Relaxed structures: I41/amd BaCu2O2(001) on Fm-3m CaF2(110)

2 cells of BaCu2O2(001) on 3 of CaF2(110), with [100] along [001]; the film is strained by +1.1% and −4.7% in the plane and +1.8% along its normal. The learned potential PET-MAD placed the film on the substrate, for up to three pairs of terminations. DFT then relaxed up to 6 Å on each side of the interface, with the rest of the substrate held and the rest of the film rigid, and the same atoms of each slab alone.

The interface (16 Ba, 30 Ca, 32 Cu, 60 F and 32 O atoms), relaxed in r2SCAN+rVV10:
170
Lattice="0 5.4269 0 -11.5121 0 0 0 0 51.2" pbc="T T F"
F -11.509 1.426 6.651
F -7.672 1.426 6.651
F -3.835 1.426 6.651
F -11.509 4 6.659
F -7.671 4 6.659
F -3.834 4 6.659
Ca -9.591 2.713 6.838
Ca -5.753 2.713 6.838
Ca -1.916 2.713 6.838
Ca -11.511 0 8.51
Ca -7.673 0 8.51
Ca -3.836 0 8.51
F -9.591 1.349 8.613
F -5.754 1.349 8.613
F -1.917 1.349 8.613
F -9.591 4.078 8.614
F -5.754 4.078 8.614
F -1.916 4.078 8.614
F -11.511 1.355 10.496
F -7.673 1.355 10.496
F -3.836 1.355 10.496
Ca -9.593 2.713 10.532
Ca -5.755 2.713 10.532
Ca -1.918 2.713 10.532
F -7.674 4.071 10.497
F -3.836 4.071 10.497
F 0.001 4.071 10.497
Ca -7.675 0 12.426
Ca -3.837 0 12.426
Ca 0 0 12.426
F -9.593 1.357 12.426
F -5.756 1.357 12.426
F -1.919 1.357 12.426
F -9.593 4.07 12.426
F -5.756 4.07 12.426
F -1.919 4.07 12.426
F -7.675 1.357 14.345
F -3.837 1.357 14.345
F 0 1.357 14.345
Ca -9.593 2.713 14.345
Ca -5.756 2.713 14.345
Ca -1.919 2.713 14.345
F -7.675 4.07 14.345
F -3.837 4.07 14.345
F 0 4.07 14.345
Ca -7.675 0 16.264
Ca -3.837 0 16.264
Ca 0 0 16.264
F -9.593 1.357 16.264
F -5.756 1.357 16.264
F -1.919 1.357 16.264
F -9.593 4.07 16.264
F -5.756 4.07 16.264
F -1.919 4.07 16.264
F -7.675 1.357 18.182
F -3.837 1.357 18.182
F 0 1.357 18.182
Ca -9.593 2.713 18.182
Ca -5.756 2.713 18.182
Ca -1.919 2.713 18.182
F -7.675 4.07 18.182
F -3.837 4.07 18.182
F 0 4.07 18.182
Ca -7.675 0 20.096
Ca -3.847 -0.001 20.099
F -9.57 1.359 20.102
F -5.772 1.36 20.116
F -1.928 1.35 20.091
F -9.57 4.067 20.102
F -5.772 4.066 20.116
F -1.927 4.076 20.092
Ca -11.504 5.426 20.059
F -11.489 1.382 21.935
F -11.487 4.041 21.935
F -3.853 1.37 22.011
Ca -1.933 2.712 22.02
F -3.853 4.056 22.011
F -7.688 1.345 22.061
Ca -9.578 2.712 22.067
Ca -5.766 2.713 22.069
F -7.689 4.081 22.061
Ca -0.034 5.424 23.724
Ca -7.679 0.001 23.915
F -1.845 1.36 23.888
F -1.845 4.061 23.888
Ca -3.803 5.425 23.9
F -9.666 1.331 23.996
F -5.762 1.34 23.98
F -9.662 4.094 24
F -5.764 4.085 23.979
Ba -11.448 2.706 26.03
O -3.978 5.418 26.142
O -0.04 5.419 26.07
Ba -4.896 2.711 26.168
Cu -9.676 5.416 26.338
Cu -2.035 5.417 26.264
O -7.701 2.702 26.506
O -2.297 2.704 26.841
Cu -8.096 1.338 27.599
Cu -8.096 4.066 27.6
Cu -2.36 1.468 28.163
Cu -2.36 3.939 28.165
O -8.227 5.416 28.822
Ba -5.205 5.421 28.887
Ba -11.068 5.418 29.025
O -10.98 2.705 29.092
O -5.268 2.708 29.092
O -2.5 5.418 29.191
Cu -3.796 2.708 30.231
Cu -0.949 2.706 30.219
Cu -9.56 2.706 30.259
Cu -6.678 2.708 30.268
O -8.122 2.707 31.418
O -2.366 2.707 31.418
Ba -8.118 5.423 31.548
Ba -2.362 5.423 31.548
O -10.999 5.418 31.607
O -5.243 5.418 31.607
Cu -10.996 1.347 32.83
Cu -5.24 1.347 32.83
Cu -10.995 4.06 32.824
Cu -5.239 4.06 32.824
O -10.998 2.706 34.05
O -5.242 2.706 34.05
Ba -8.119 2.712 34.108
Ba -2.363 2.712 34.108
O -8.122 0.002 34.238
O -2.366 0.002 34.238
Cu -9.563 5.424 35.379
Cu -6.685 5.426 35.383
Cu -3.807 5.424 35.379
Cu -0.929 5.426 35.383
O -11 5.42 36.523
O -5.244 5.42 36.523
Ba -10.997 2.709 36.654
O -8.121 2.705 36.712
Ba -5.24 2.709 36.654
O -2.365 2.705 36.712
Cu -8.117 1.346 37.93
Cu -2.361 1.346 37.93
Cu -8.118 4.06 37.935
Cu -2.362 4.06 37.935
Ba -10.997 5.426 39.213
O -8.12 5.42 39.155
Ba -5.241 5.426 39.213
O -2.364 5.42 39.155
O -11 2.716 39.343
O -5.244 2.716 39.343
Cu -6.667 2.713 40.529
Cu -0.911 2.713 40.529
Cu -9.588 2.713 40.55
Cu -3.832 2.713 40.55
O -8.118 2.708 41.68
O -2.362 2.708 41.68
O -10.87 5.422 41.7
O -5.114 5.422 41.7
Ba -8.108 5.422 41.794
Ba -2.352 5.422 41.794
Cu -10.95 1.415 42.839
Cu -5.194 1.415 42.839
Cu -10.949 4.002 42.839
Cu -5.193 4.002 42.839
O -10.965 2.709 44.105
O -5.209 2.709 44.105
Cu -6.298 5.417 44.397
Cu -0.542 5.417 44.397
Ba -8.275 2.703 44.543
Ba -2.519 2.703 44.543
O -8.104 5.418 44.469
O -2.348 5.418 44.469

The strained slab of I41/amd BaCu2O2(001) alone (16 Ba, 32 Cu and 32 O atoms), relaxed in r2SCAN+rVV10:
80
Lattice="0 5.4269 0 -11.5121 0 0 0 0 32" pbc="T T F"
Ba -11.142 2.7 6.885
Ba -5.386 2.7 6.885
O -10.968 5.414 6.897
O -5.212 5.414 6.897
Cu -9.178 5.412 6.958
Cu -3.422 5.412 6.958
O -8.076 2.7 7.269
O -2.32 2.7 7.269
Cu -8.074 1.395 8.519
Cu -2.318 1.395 8.519
Cu -8.073 4.005 8.52
Cu -2.317 4.005 8.52
Ba -10.991 5.415 9.605
Ba -5.235 5.415 9.605
O -10.994 2.701 9.7
O -5.238 2.701 9.7
O -8.02 5.413 9.668
O -2.264 5.413 9.668
Cu -6.698 2.703 10.844
Cu -0.942 2.703 10.844
Cu -9.543 2.703 10.852
Cu -3.787 2.703 10.852
O -8.119 2.703 12.037
O -2.363 2.703 12.037
O -10.996 5.415 12.226
Ba -8.115 5.419 12.167
O -5.24 5.415 12.226
Ba -2.359 5.419 12.167
Cu -10.993 1.343 13.449
Cu -5.237 1.343 13.449
Cu -10.992 4.056 13.443
Cu -5.236 4.056 13.443
O -10.995 2.703 14.669
Ba -8.116 2.709 14.726
O -5.239 2.703 14.669
Ba -2.36 2.709 14.726
O -8.118 5.426 14.857
O -2.362 5.426 14.857
Cu -9.56 5.42 15.998
Cu -6.682 5.422 16.002
Cu -3.804 5.42 15.998
Cu -0.926 5.422 16.002
O -10.997 5.417 17.142
O -5.241 5.417 17.142
Ba -10.993 2.706 17.273
O -8.118 2.702 17.331
Ba -5.237 2.706 17.273
O -2.362 2.702 17.331
Cu -8.114 1.343 18.549
Cu -2.358 1.343 18.549
Cu -8.115 4.057 18.554
Cu -2.359 4.057 18.554
Ba -10.994 5.422 19.832
O -8.117 5.416 19.774
Ba -5.238 5.422 19.832
O -2.361 5.416 19.774
O -10.996 2.712 19.962
O -5.24 2.712 19.962
Cu -6.664 2.709 21.148
Cu -0.908 2.709 21.148
Cu -9.585 2.71 21.169
Cu -3.829 2.71 21.169
O -8.115 2.704 22.299
O -2.358 2.704 22.299
O -10.867 5.419 22.319
O -5.111 5.419 22.319
Ba -8.105 5.418 22.413
Ba -2.349 5.418 22.413
Cu -10.947 1.412 23.458
Cu -5.191 1.412 23.458
Cu -10.946 3.998 23.458
Cu -5.189 3.998 23.458
O -10.962 2.705 24.724
O -5.206 2.705 24.724
Cu -6.295 5.413 25.016
Cu -0.539 5.413 25.016
O -8.101 5.415 25.088
O -2.345 5.415 25.088
Ba -8.271 2.699 25.162
Ba -2.515 2.699 25.162
